Relaxed structures: AuSn4 with Ni on 2 of 4 Au sites and Sb on 2 of 16 Sn sites

The cell and atoms relaxed within their starting symmetry. The learned potential PET-MAD chose the sites of any additives.

The crystal (Au2Ni2Sb2Sn14), relaxed in r2SCAN:
20
Lattice="6.6968 -0.0194 -0.0199 3.1429 8.5398 0.0072 3.1457 -1.1342 8.463" pbc="T T T"
Au 6.615 -0.019 0.04
Ni 8.248 4.282 0.046
Sn 2.309 1.668 0.175
Sn 7.896 6.67 1.238
Sb 3.799 4.241 1.457
Sn 4.923 7.113 1.742
Sn 7.369 3.799 2.59
Sn 6.347 0.898 2.774
Sn 3.26 1.111 3.032
Sb 9.02 6.57 4.124
Ni 8.125 -0.583 4.241
Au 9.759 3.715 4.247
Sn 5.451 5.39 4.406
Sn 7.901 1.835 5.45
Sn 3.7 -0.549 5.739
Sn 4.922 2.293 5.97
Sn 10.511 7.495 6.843
Sn 9.561 4.589 7.013
Sn 6.473 4.819 7.256
Sn 9.122 1.685 8.297
